Relaxed structures from a DFT study of C on As's site at the As core of the perfect 60° dislocation in GaAs (F-43m)

They can include metastable forms and reference structures, such as a clean host or a free molecule. Learned potentials proposed many of the starting structures, and made any amorphous part.

The defect in the dipole's cell (As287CGa288, charge -1), relaxed in r2SCAN:
576
Lattice="18.9511 -19.7375 -0.8986 22.6495 19.7375 0.508 0 0 16.0337" pbc="T T T"
As 24.823 -0.43 -0.229
As 23.013 -3.709 0.011
Ga 18.326 -2.882 -0.004
Ga 25.319 -2.868 0.013
Ga 23.181 -6.174 0.141
As 16.089 -3.755 0.083
As 20.653 -16.868 0.21
Ga 23.036 -16.039 0.208
As 23.195 -13.569 0.238
As 25.609 -10.278 0.231
Ga 20.931 -9.459 0.223
As 20.875 -6.996 0.163
As 27.959 -6.92 0.206
Ga 16.262 -6.195 0.222
As 30.339 -3.431 0.189
Ga 16.128 -16.036 0.27
As 16.278 -13.581 0.329
Ga 25.558 -12.773 0.251
Ga 18.584 -12.745 0.268
As 18.625 -10.288 0.268
Ga 27.954 -9.441 0.27
Ga 30.301 -5.989 0.272
As 11.075 -0.672 0.343
Ga 14.068 -9.477 0.389
As 14.007 -7.057 0.391
Ga 11.58 -3.038 0.387
As 11.782 -10.281 0.513
Ga 5.357 -3.04 0.536
Ga 32.883 -2.733 0.495
Ga 9.454 -6.37 0.636
As 7.124 -6.976 0.677
As 9.401 -3.991 0.71
As 40.436 -0.439 0.664
As 33.505 -0.31 0.739
Ga 35.92 0.448 0.696
As 36.463 2.872 0.84
As 5.735 -0.546 1.036
Ga 8.11 0.319 1.04
Ga 1.214 0.43 1.04
Ga 32.137 3.984 1.011
Ga 34.444 7.053 0.963
As 8.826 2.73 1.133
As 29.902 3.118 1.146
As 32.128 6.373 1.062
Ga 29.795 10.348 1.141
As 11.315 5.997 1.248
Ga 27.563 7.093 1.241
Ga 11.349 3.44 1.259
Ga 13.649 6.92 1.324
As 13.658 9.445 1.274
As 27.523 9.511 1.26
Ga 16.003 10.272 1.349
Ga 22.98 10.286 1.349
Ga 25.341 13.595 1.319
Ga 25.444 3.753 1.412
As 18.405 6.151 1.406
As 25.316 6.198 1.353
Ga 20.711 6.985 1.403
As 20.674 9.445 1.376
As 23.037 12.737 1.38
As 16.066 12.762 1.355
Ga 18.429 13.557 1.399
As 25.598 16.028 1.376
As 14.422 -0.549 1.526
As 16.247 2.831 1.458
As 23.211 2.865 1.503
Ga 18.549 3.684 1.489
As 18.631 16.021 1.461
Ga 21.011 16.86 1.468
As 21.361 -0.44 1.747
Ga 16.653 0.378 1.657
Ga 23.617 0.425 1.731
As 28.276 -0.352 1.774
As 19.514 -3.719 2.023
Ga 21.789 -2.882 1.984
As 26.604 -3.655 2.063
Ga 14.893 -2.935 2.059
Ga 28.95 -2.767 2.121
Ga 30.269 0.913 2.072
Ga 19.546 -16.031 2.223
Ga 22.046 -12.744 2.243
As 22.096 -10.276 2.231
Ga 24.425 -9.457 2.225
As 17.419 -7.015 2.227
As 24.39 -6.979 2.161
Ga 19.697 -6.175 2.159
Ga 26.716 -6.136 2.186
As 17.205 -16.884 2.262
As 19.714 -13.57 2.265
Ga 15.183 -12.728 2.349
As 29.119 -10.32 2.293
Ga 17.484 -9.462 2.278
As 31.478 -6.885 2.307
As 15.199 -10.294 2.378
Ga 12.861 -6.261 2.412
As 12.704 -3.852 2.38
Ga 10.633 -9.514 2.541
Ga 33.857 -6.119 2.455
As 34.021 -3.633 2.507
As 10.608 -7.12 2.603
Ga 36.463 -2.861 2.572
As 36.977 -0.43 2.688
Ga 39.364 0.419 2.677
Ga 6.093 -6.19 2.75
As 6.137 -3.763 2.754
Ga 8.446 -3.117 2.787
Ga 32.574 0.739 2.788
Ga 35.465 3.795 2.865
As 35.54 6.216 2.946
As 2.288 -0.428 3.037
Ga 4.679 0.368 3.032
As 33.171 3.096 2.983
As 9.043 -0.739 3.072
As 5.219 2.818 3.091
Ga 7.657 3.604 3.13
Ga 30.988 7.151 3.081
As 30.948 9.556 3.127
Ga 28.76 3.917 3.166
As 7.762 6.101 3.16
As 28.717 6.324 3.227
Ga 10.139 6.884 3.231
As 12.665 2.701 3.303
As 24.116 9.461 3.349
Ga 12.488 10.319 3.257
Ga 26.396 10.323 3.28
As 26.435 12.752 3.319
Ga 13.136 0.226 3.418
As 26.598 2.921 3.422
Ga 14.982 3.633 3.419
As 14.878 6.122 3.352
As 21.883 6.162 3.412
Ga 17.206 6.967 3.396
Ga 24.162 7.014 3.362
As 17.183 9.446 3.361
Ga 19.514 10.266 3.38
As 19.581 12.732 3.398
Ga 21.915 13.566 3.391
As 22.145 16.021 3.444
Ga 24.507 16.873 3.396
As 19.762 2.857 3.519
Ga 22.036 3.706 3.492
As 17.888 -0.448 3.711
Ga 20.149 0.409 3.707
Ga 27.042 0.504 3.724
As 24.822 -0.43 3.778
As 23.011 -3.71 4.019
Ga 18.317 -2.884 3.999
Ga 25.318 -2.869 4.022
Ga 23.18 -6.175 4.149
As 16.078 -3.756 4.083
As 20.656 -16.873 4.216
Ga 23.043 -16.059 4.204
As 23.199 -13.583 4.24
As 25.609 -10.282 4.239
Ga 20.931 -9.461 4.234
As 20.874 -6.998 4.172
As 27.96 -6.921 4.214
Ga 16.262 -6.195 4.23
As 30.34 -3.431 4.198
Ga 16.129 -16.037 4.28
As 16.277 -13.581 4.339
Ga 25.558 -12.777 4.259
Ga 18.584 -12.746 4.277
As 18.625 -10.289 4.278
Ga 27.954 -9.443 4.278
Ga 30.302 -5.989 4.281
Ga 14.064 -9.476 4.396
As 14.006 -7.054 4.399
Ga 11.628 -3.019 4.424
As 11.126 -0.643 4.382
As 11.78 -10.284 4.522
Ga 32.887 -2.732 4.506
Ga 9.47 -6.367 4.636
As 7.157 -7.041 4.739
As 40.443 -0.44 4.67
As 33.506 -0.308 4.749
Ga 35.922 0.449 4.705
As 9.457 -3.985 4.759
Ga 5.184 -2.875 4.837
As 36.463 2.873 4.85
Ga 1.219 0.427 5.05
Ga 32.133 3.989 5.015
Ga 34.442 7.05 4.972
As 5.718 -0.459 5.072
Ga 8.141 0.312 5.061
As 8.825 2.732 5.143
As 32.123 6.379 5.063
As 29.901 3.119 5.153
Ga 29.813 10.294 5.173
Ga 11.353 3.443 5.269
As 11.316 5.999 5.256
Ga 13.65 6.922 5.333
Ga 27.561 7.085 5.251
As 13.659 9.446 5.282
As 27.522 9.502 5.268
Ga 25.344 13.582 5.342
Ga 25.443 3.748 5.421
As 18.405 6.152 5.415
As 25.313 6.191 5.363
Ga 20.711 6.984 5.412
As 20.671 9.445 5.386
Ga 16.005 10.274 5.356
Ga 22.977 10.283 5.36
As 23.035 12.737 5.389
As 16.07 12.763 5.363
Ga 18.434 13.558 5.405
As 25.515 16.032 5.421
As 14.441 -0.546 5.544
As 16.249 2.833 5.467
As 23.209 2.861 5.512
Ga 18.55 3.686 5.498
As 18.646 16.022 5.462
Ga 21.034 16.858 5.462
Ga 16.668 0.383 5.671
Ga 23.614 0.422 5.738
As 21.358 -0.442 5.754
As 28.276 -0.352 5.781
As 19.506 -3.719 6.029
Ga 21.783 -2.884 5.991
As 26.603 -3.656 6.07
Ga 14.92 -2.933 6.078
Ga 28.949 -2.767 6.129
Ga 30.268 0.914 6.082
Ga 19.551 -16.036 6.232
As 22.099 -10.286 6.238
Ga 24.426 -9.461 6.233
As 17.417 -7.014 6.236
As 24.389 -6.982 6.169
Ga 19.695 -6.174 6.166
Ga 26.716 -6.138 6.194
As 17.209 -16.888 6.269
As 19.716 -13.575 6.272
Ga 22.052 -12.759 6.251
As 29.121 -10.319 6.301
Ga 17.481 -9.461 6.285
As 31.48 -6.883 6.316
Ga 15.18 -12.725 6.357
As 15.195 -10.29 6.387
Ga 12.866 -6.26 6.424
As 12.736 -3.848 6.411
Ga 33.861 -6.118 6.463
As 34.032 -3.632 6.514
Ga 10.637 -9.515 6.552
As 10.611 -7.119 6.612
Ga 36.48 -2.862 6.579
As 36.983 -0.43 6.696
Ga 39.37 0.414 6.687
Ga 6.078 -6.2 6.771
Ga 8.451 -3.099 6.808
Ga 32.573 0.746 6.796
As 6.149 -3.772 6.862
Ga 35.462 3.796 6.874
As 33.166 3.105 6.992
As 35.537 6.218 6.956
As 9.045 -0.73 7.1
As 2.283 -0.424 7.055
Ga 4.665 0.411 7.083
As 5.216 2.843 7.116
Ga 7.661 3.606 7.145
Ga 30.995 7.129 7.1
Ga 28.759 3.914 7.176
As 7.764 6.103 7.17
As 28.717 6.319 7.238
Ga 10.141 6.886 7.241
As 30.961 9.528 7.159
As 12.665 2.702 7.313
Ga 12.489 10.32 7.266
Ga 26.398 10.312 7.29
As 26.429 12.744 7.34
Ga 13.139 0.228 7.426
As 26.597 2.918 7.432
Ga 14.983 3.633 7.429
As 14.878 6.122 7.361
As 21.883 6.161 7.421
Ga 17.205 6.967 7.406
Ga 24.161 7.012 7.371
As 17.181 9.445 7.37
As 24.115 9.459 7.358
Ga 19.512 10.265 7.39
As 19.579 12.731 7.408
Ga 21.913 13.562 7.405
Ga 24.455 16.88 7.448
As 19.763 2.857 7.528
Ga 22.037 3.705 7.501
As 22.115 16.019 7.469
As 17.895 -0.448 7.724
Ga 20.154 0.409 7.718
Ga 27.041 0.502 7.732
As 24.821 -0.432 7.787
As 23.011 -3.71 8.025
Ga 18.322 -2.884 8.015
Ga 25.317 -2.869 8.029
As 16.084 -3.755 8.107
As 20.656 -16.873 8.231
Ga 23.044 -16.062 8.238
As 25.61 -10.284 8.248
Ga 20.931 -9.462 8.237
As 20.874 -6.998 8.177
As 27.959 -6.921 8.222
Ga 16.263 -6.194 8.241
Ga 23.179 -6.175 8.156
As 30.341 -3.431 8.204
Ga 16.129 -16.037 8.285
As 16.278 -13.582 8.344
As 23.199 -13.585 8.259
Ga 25.559 -12.78 8.271
Ga 18.585 -12.747 8.283
As 18.625 -10.29 8.283
Ga 27.954 -9.443 8.287
Ga 30.302 -5.989 8.288
Ga 14.064 -9.472 8.408
As 14.005 -7.049 8.415
Ga 11.631 -3.02 8.445
As 11.133 -0.642 8.399
As 11.78 -10.279 8.537
Ga 32.887 -2.732 8.509
Ga 9.471 -6.366 8.645
As 40.443 -0.44 8.685
Ga 35.923 0.448 8.711
As 7.157 -7.038 8.755
As 9.458 -3.985 8.774
As 33.508 -0.308 8.753
Ga 5.186 -2.877 8.941
As 36.463 2.872 8.856
Ga 32.134 3.99 9.033
Ga 34.442 7.054 8.983
As 5.72 -0.457 9.096
Ga 8.141 0.316 9.092
Ga 1.22 0.427 9.072
As 32.124 6.38 9.089
As 8.826 2.734 9.158
As 29.901 3.121 9.165
Ga 29.814 10.296 9.19
Ga 11.354 3.444 9.281
As 11.316 5.999 9.266
Ga 13.651 6.922 9.342
Ga 27.562 7.086 9.261
As 13.66 9.446 9.292
As 27.523 9.503 9.281
Ga 25.444 3.748 9.43
As 18.405 6.152 9.424
As 25.314 6.192 9.372
Ga 20.711 6.984 9.421
As 20.672 9.445 9.395
Ga 16.005 10.274 9.366
Ga 22.978 10.283 9.372
As 23.035 12.738 9.402
As 16.07 12.764 9.372
Ga 18.435 13.558 9.417
Ga 25.345 13.583 9.37
As 25.516 16.033 9.443
As 16.249 2.832 9.477
As 23.21 2.862 9.521
Ga 18.551 3.685 9.507
As 18.647 16.022 9.482
Ga 21.035 16.858 9.498
As 14.441 -0.547 9.553
Ga 16.669 0.382 9.681
Ga 23.617 0.423 9.748
As 21.361 -0.441 9.765
As 28.276 -0.351 9.79
As 19.516 -3.72 10.039
Ga 21.79 -2.883 10
As 26.604 -3.654 10.078
Ga 14.905 -2.933 10.097
Ga 28.95 -2.766 10.136
Ga 30.269 0.915 10.087
Ga 19.546 -16.031 10.242
As 22.096 -10.277 10.245
Ga 24.425 -9.458 10.24
As 17.42 -7.016 10.244
As 24.39 -6.979 10.177
Ga 19.698 -6.176 10.174
Ga 26.716 -6.136 10.201
As 17.206 -16.884 10.277
As 19.714 -13.571 10.28
Ga 22.047 -12.745 10.258
As 29.119 -10.321 10.31
Ga 17.485 -9.462 10.293
As 31.478 -6.885 10.324
Ga 15.183 -12.728 10.363
As 15.199 -10.294 10.393
Ga 12.859 -6.25 10.438
As 12.714 -3.837 10.449
Ga 33.857 -6.119 10.47
As 34.022 -3.632 10.521
Ga 10.631 -9.504 10.565
As 10.606 -7.109 10.628
Ga 36.464 -2.862 10.586
As 36.978 -0.43 10.704
Ga 39.365 0.418 10.697
Ga 6.094 -6.185 10.797
Ga 8.443 -3.119 10.833
Ga 32.574 0.739 10.801
Ga 35.465 3.794 10.881
As 6.136 -3.763 10.97
As 33.172 3.096 11
As 35.54 6.216 10.963
As 9.032 -0.74 11.12
As 2.289 -0.427 11.074
Ga 4.68 0.365 11.133
As 5.219 2.814 11.143
Ga 30.99 7.153 11.12
Ga 7.659 3.597 11.165
Ga 28.76 3.919 11.187
As 7.763 6.097 11.181
As 28.718 6.326 11.25
As 30.95 9.558 11.191
As 12.665 2.7 11.323
Ga 10.139 6.883 11.251
Ga 12.488 10.319 11.275
Ga 26.398 10.324 11.302
Ga 13.132 0.223 11.431
As 26.598 2.922 11.442
Ga 14.982 3.633 11.437
As 14.878 6.122 11.37
As 21.884 6.163 11.43
Ga 17.206 6.967 11.415
Ga 24.163 7.015 11.38
As 17.183 9.446 11.379
As 24.118 9.462 11.369
Ga 19.515 10.267 11.4
As 19.582 12.732 11.419
As 26.438 12.753 11.36
Ga 21.917 13.566 11.42
As 19.764 2.858 11.536
Ga 22.037 3.707 11.509
As 22.146 16.021 11.495
Ga 24.507 16.874 11.498
As 17.894 -0.448 11.734
Ga 20.153 0.41 11.727
Ga 27.043 0.505 11.742
As 24.823 -0.429 11.796
As 23.014 -3.709 12.036
Ga 18.329 -2.884 12.02
Ga 25.319 -2.868 12.038
As 16.093 -3.758 12.109
As 20.653 -16.868 12.238
Ga 23.037 -16.043 12.235
Ga 20.931 -9.459 12.247
As 20.875 -6.996 12.187
As 27.959 -6.919 12.23
Ga 16.264 -6.197 12.249
Ga 23.181 -6.173 12.165
As 30.339 -3.431 12.213
Ga 16.129 -16.036 12.295
As 23.196 -13.571 12.261
Ga 25.558 -12.773 12.276
Ga 18.584 -12.745 12.292
As 18.625 -10.288 12.292
As 25.609 -10.279 12.255
Ga 27.954 -9.441 12.295
Ga 30.301 -5.989 12.297
As 16.278 -13.581 12.353
Ga 14.067 -9.477 12.412
As 14.008 -7.057 12.417
As 11.121 -0.624 12.415
As 11.783 -10.281 12.541
Ga 11.579 -3.009 12.487
Ga 32.883 -2.733 12.52
Ga 9.446 -6.34 12.649
As 40.437 -0.44 12.692
Ga 35.92 0.448 12.72
As 7.126 -6.965 12.828
As 9.397 -3.965 12.844
As 33.505 -0.31 12.763
As 36.463 2.872 12.865
Ga 32.137 3.983 13.036
Ga 34.444 7.052 12.989
As 5.735 -0.525 13.141
Ga 8.125 0.299 13.12
Ga 1.216 0.43 13.084
As 32.129 6.372 13.09
Ga 5.343 -3.018 13.232
As 8.828 2.719 13.172
As 29.902 3.118 13.172
Ga 29.8 10.36 13.224
Ga 11.348 3.438 13.29
As 11.315 5.996 13.274
Ga 27.565 7.098 13.271
As 13.658 9.444 13.3
As 27.527 9.517 13.29
Ga 25.445 3.754 13.44
As 18.406 6.153 13.433
As 25.318 6.2 13.381
Ga 13.648 6.92 13.35
Ga 20.712 6.986 13.43
As 20.675 9.445 13.405
Ga 16.003 10.272 13.374
Ga 22.981 10.286 13.383
As 23.038 12.737 13.413
As 16.066 12.762 13.379
Ga 18.429 13.557 13.423
Ga 25.344 13.594 13.394
As 16.249 2.832 13.485
As 23.212 2.866 13.529
Ga 18.55 3.686 13.515
As 18.632 16.021 13.483
As 25.59 16.029 13.489
Ga 21.013 16.859 13.492
As 14.436 -0.548 13.56
Ga 16.664 0.381 13.689
As 21.362 -0.439 13.773
As 28.275 -0.352 13.799
Ga 23.617 0.426 13.757
As 19.515 -3.718 14.048
Ga 21.79 -2.881 14.01
As 26.604 -3.654 14.087
Ga 14.918 -2.932 14.092
Ga 28.95 -2.767 14.146
Ga 30.269 0.913 14.096
Ga 19.545 -16.029 14.249
Ga 24.426 -9.457 14.249
As 24.39 -6.979 14.186
Ga 19.698 -6.174 14.184
Ga 26.717 -6.136 14.21
As 17.206 -16.884 14.286
As 19.714 -13.569 14.289
Ga 22.046 -12.745 14.267
As 22.096 -10.276 14.254
As 29.12 -10.319 14.318
Ga 17.484 -9.462 14.302
As 17.42 -7.015 14.253
As 31.478 -6.884 14.332
Ga 15.184 -12.727 14.373
As 15.199 -10.293 14.402
Ga 12.856 -6.271 14.438
As 12.74 -3.859 14.426
Ga 33.857 -6.119 14.479
As 34.021 -3.633 14.531
Ga 10.636 -9.503 14.567
As 10.597 -7.11 14.624
Ga 36.463 -2.861 14.595
As 36.976 -0.43 14.713
Ga 39.362 0.418 14.704
Ga 6.093 -5.794 14.815
Ga 32.573 0.74 14.812
C 6.184 -3.775 14.875
Ga 8.111 -3.223 14.864
Ga 35.465 3.795 14.89
As 33.171 3.096 15.008
As 35.54 6.216 14.971
As 8.957 -0.833 15.121
As 2.289 -0.433 15.073
Ga 4.681 0.416 15.11
As 5.213 2.851 15.136
Ga 30.993 7.137 15.116
Ga 7.658 3.612 15.162
Ga 28.76 3.916 15.193
As 7.763 6.107 15.186
As 30.961 9.537 15.175
As 12.659 2.692 15.329
As 28.718 6.322 15.255
Ga 10.14 6.886 15.257
Ga 12.488 10.32 15.283
Ga 26.431 10.376 15.308
Ga 13.099 0.21 15.429
As 26.598 2.921 15.449
Ga 14.978 3.626 15.445
As 14.875 6.117 15.378
As 21.894 6.174 15.438
Ga 17.203 6.964 15.422
Ga 24.174 7.036 15.388
As 17.179 9.443 15.387
As 24.144 9.49 15.375
Ga 19.51 10.264 15.407
As 19.574 12.729 15.425
As 26.512 12.817 15.36
Ga 21.906 13.562 15.423
As 19.768 2.863 15.544
Ga 22.041 3.715 15.517
As 22.104 16.018 15.488
Ga 24.45 16.86 15.467
As 17.894 -0.446 15.741
Ga 20.154 0.414 15.735
Ga 27.043 0.504 15.75
